Relaxed structures: P63mc GaN(0001)A on Fd-3m Si(111)

4 cells of GaN(0001)A on 3 of Si(111), with [2-1-10] along [1-21]; the film is strained by +4.5% and +4.5% in the plane and −2.1% along its normal. The learned potential PET-MAD placed the film on the substrate, for up to three pairs of terminations. DFT then relaxed up to 6 Å on each side of the interface, with the rest of the substrate held and the rest of the film rigid, and the same atoms of each slab alone.

The interface (36 Ga, 3 H, 36 N and 48 Si atoms), relaxed in r2SCAN+rVV10:
123
Lattice="0 6.6516 0 -5.7604 -3.3258 0 0 0 60.48" pbc="T T F"
H -3.829 0.006 6.526
H -5.749 3.332 6.526
H -1.909 3.332 6.526
Si -3.832 0.004 8.02
Si -5.752 3.33 8.02
Si -1.911 3.33 8.02
Si -5.753 1.111 8.776
Si -1.913 1.111 8.776
Si -3.833 4.437 8.776
Si -5.751 1.112 11.125
Si -1.911 1.112 11.125
Si -3.831 4.438 11.125
Si -5.751 -1.106 11.904
Si -3.831 2.22 11.904
Si -1.911 5.546 11.904
Si -1.92 -1.109 14.251
Si -3.84 2.217 14.251
Si 0 2.217 14.251
Si -3.84 0 15.035
Si 0 0 15.035
Si -1.92 3.326 15.035
Si -3.84 0 17.387
Si 0 0 17.387
Si -1.92 3.326 17.387
Si -3.84 -2.217 18.17
Si -1.92 1.109 18.17
Si 0 4.434 18.17
Si -3.84 -2.217 20.522
Si -1.92 1.109 20.522
Si 0 4.434 20.522
Si -1.92 -1.109 21.306
Si -3.84 2.217 21.306
Si 0 2.217 21.306
Si -1.92 -1.109 23.658
Si -3.84 2.217 23.658
Si 0 2.217 23.658
Si -3.84 0 24.442
Si 0 0 24.442
Si -1.92 3.326 24.442
Si -3.837 -0.053 26.795
Si -5.716 3.346 26.798
Si -1.955 3.338 26.795
Si -1.921 1.097 27.483
Si 0.001 4.429 27.468
Si -3.834 4.426 27.763
Si -1.996 1.106 29.793
Si -0.033 4.363 29.769
Si -4.105 4.271 30.211
Si -3.916 1.941 30.77
Si -0.26 2.288 30.754
Si -1.517 5.755 30.956
N -2.976 4.913 31.326
Ga -3.53 1.358 33.177
Ga -0.558 2.874 33.159
Ga -3.401 4.655 33.237
Ga -0.615 6.25 33.179
N -5.334 -2.111 33.776
N -2.552 -0.295 33.823
N -5.432 1.247 33.797
N -2.474 2.966 33.783
Ga -5.37 -2.072 35.738
Ga -5.402 1.267 35.745
Ga -2.49 2.947 35.74
Ga -2.518 -0.349 35.759
N -3.479 1.303 36.329
N -0.576 2.92 36.322
N -3.453 4.611 36.321
N -0.592 6.264 36.324
Ga -3.465 1.28 38.277
Ga -0.584 2.943 38.277
Ga -3.465 4.606 38.277
Ga -0.584 6.269 38.277
N -5.386 -2.046 38.853
N -2.505 -0.383 38.853
N -5.386 1.28 38.853
N -2.505 2.943 38.853
Ga -5.384 -2.044 40.815
Ga -2.504 -0.381 40.815
Ga -5.384 1.282 40.815
Ga -2.504 2.945 40.815
N -3.463 1.283 41.389
N -0.582 2.946 41.389
N -3.463 4.609 41.389
N -0.582 6.272 41.389
Ga -3.465 1.28 43.35
Ga -0.584 2.943 43.35
Ga -3.465 4.606 43.35
Ga -0.584 6.269 43.35
N -5.386 -2.046 43.926
N -2.505 -0.383 43.926
N -5.386 1.28 43.926
N -2.505 2.943 43.926
Ga -5.384 -2.044 45.888
Ga -2.504 -0.381 45.888
Ga -5.384 1.282 45.888
Ga -2.504 2.945 45.888
N -3.463 1.283 46.462
N -0.582 2.946 46.462
N -3.463 4.609 46.462
N -0.582 6.272 46.462
Ga -3.465 1.28 48.423
Ga -0.584 2.943 48.423
Ga -3.465 4.606 48.423
Ga -0.584 6.269 48.423
N -5.386 -2.046 48.999
N -2.505 -0.383 48.999
N -5.386 1.28 48.999
N -2.505 2.943 48.999
Ga -5.385 -2.047 50.951
Ga -2.524 -0.351 50.952
Ga -5.347 1.28 50.952
Ga -2.523 2.91 50.952
N -3.464 1.279 51.5
N -0.572 2.923 51.532
N -3.487 4.606 51.531
N -0.574 6.288 51.533
Ga -3.151 4.603 53.449
Ga -0.74 5.995 53.45
Ga -3.462 1.279 53.513
Ga -0.735 3.204 53.452
N -2.518 -0.364 53.975
N -5.36 1.277 53.976
N -2.514 2.92 53.974

The strained slab of P63mc GaN(0001)A alone (36 Ga and 36 N atoms), relaxed in r2SCAN+rVV10:
72
Lattice="0 6.6516 0 -5.7604 -3.3258 0 0 0 35.84" pbc="T T F"
N -1.548 4.593 6.934
Ga -0.706 3.136 7.982
Ga -3.231 4.593 7.982
Ga -0.707 6.05 7.982
N -5.388 -2.057 8.386
Ga -3.468 1.268 8.592
N -2.538 -0.343 8.785
N -5.328 1.268 8.786
N -2.538 2.878 8.786
Ga -5.388 -2.057 10.462
Ga -2.496 -0.415 10.719
Ga -5.412 1.269 10.719
Ga -2.496 2.952 10.719
N -0.576 2.911 11.226
N -3.491 4.594 11.226
N -0.576 6.277 11.226
N -3.468 1.268 11.259
Ga -3.468 1.269 13.191
Ga -0.588 2.932 13.191
Ga -3.468 4.595 13.191
Ga -0.588 6.258 13.191
N -5.389 -2.057 13.768
N -2.509 -0.394 13.768
N -5.389 1.269 13.768
N -2.509 2.932 13.768
Ga -5.387 -2.054 15.729
Ga -2.507 -0.391 15.729
Ga -5.387 1.272 15.729
Ga -2.507 2.935 15.729
N -3.466 1.273 16.303
N -0.586 2.935 16.303
N -3.466 4.598 16.303
N -0.586 6.261 16.303
Ga -3.468 1.269 18.264
Ga -0.588 2.932 18.264
Ga -3.468 4.595 18.264
Ga -0.588 6.258 18.264
N -5.389 -2.057 18.84
N -2.509 -0.394 18.84
N -5.389 1.269 18.84
N -2.509 2.932 18.84
Ga -5.387 -2.054 20.802
Ga -2.507 -0.391 20.802
Ga -5.387 1.272 20.802
Ga -2.507 2.935 20.802
N -3.466 1.273 21.376
N -0.586 2.935 21.376
N -3.466 4.598 21.376
N -0.586 6.261 21.376
Ga -3.468 1.269 23.337
Ga -0.588 2.932 23.337
Ga -3.468 4.595 23.337
Ga -0.588 6.258 23.337
N -5.389 -2.057 23.913
N -2.509 -0.394 23.913
N -5.389 1.269 23.913
N -2.509 2.932 23.913
Ga -5.389 -2.058 25.866
Ga -2.527 -0.361 25.866
Ga -5.351 1.269 25.867
Ga -2.526 2.9 25.866
N -3.467 1.269 26.414
N -0.576 2.912 26.446
N -3.49 4.596 26.446
N -0.578 6.277 26.447
Ga -3.466 1.269 28.427
Ga -0.739 3.193 28.366
Ga -3.154 4.592 28.363
Ga -0.744 5.984 28.364
N -2.521 -0.374 28.89
N -5.363 1.266 28.89
N -2.517 2.909 28.888
